Ba4N2HCl (R-3m)

This crystal was modelled from Sr4N2HCl (R-3m; itself a constructed crystal) by replacing Sr by Ba.

r2SCAN: meta-GGA DFT, gave the structure
HSE06: hybrid DFT, relaxed for itself
PBEsol: plane-wave DFT, relaxed for itself

Computing times, on virtual CPUs of a shared AMD EPYC server
Method | k-points | One run
r2SCAN | 8×8×8 | 65 s on 1 CPU
PBEsol | 8×8×8 | 39 s on 1 CPU
r2SCAN+D3(BJ)-ATM | 8×8×8 | 37 s on 1 CPU
HSE06 | 4×4×4 | 34 s on 2 CPUs
PBE0 | 4×4×4 | 41 s on 2 CPUs
One run is the wall time to compute the 8-atom cell from scratch, at fixed geometry with those k-points, plus any analysis of its bands, orbitals and charges, which differs between methods. Semilocal runs correct the energies, forces and stresses of HSE06 and PBE0 for a coarse k-mesh, and a single run's time leaves them out.

A static permittivity above about 25 can be sensitive to the pseudopotential for Ba. Programs then differ by 10 to 40%, and two that agree can share an error. The HSE06 k-mesh is coarse, which can put its gap about 0.05 eV off.

The crystal is trigonal (R-3m). Its primitive cell in fractional coordinates:
a, b, c = 4.057, 4.057, 14.717 Å; α, β, γ = 97.92°, 90°, 120°
H 0 0 0
N 0.7454 0.4907 0.2361
N 0.2546 0.5093 0.7639
Cl 0.5 0 0.5
Ba 0.8875 0.7749 0.6624
Ba 0.1125 0.2251 0.3376
Ba 0.6223 0.2446 0.8669
Ba 0.3777 0.7554 0.1331

At 0 K, r2SCAN finds no imaginary vibration at the zone centre.

Property | r2SCAN | HSE06 | PBEsol
Band gap (eV) | 1.32 | 1.99 | 0.94
Formation energy (eV/atom) | −1.130 | −0.963 | −1.008
Volume per atom (Å³) | 25.89 | 25.81 | 24.86
Mean static permittivity | 54.8 | n/a | n/a
Bulk modulus (GPa) | n/a | 39 | 40
Harmonic-mean electron mass (m_e) | 0.745 | 0.747 | 0.718

In r2SCAN the gap is indirect; the valence edge is mainly N p; the conduction edge is mainly Ba d. PBE0 typically makes a semiconductor's gap 0.5 eV too wide. The hybrid PBE0 in a DFT program disagrees on the band gap, giving 2.70 eV.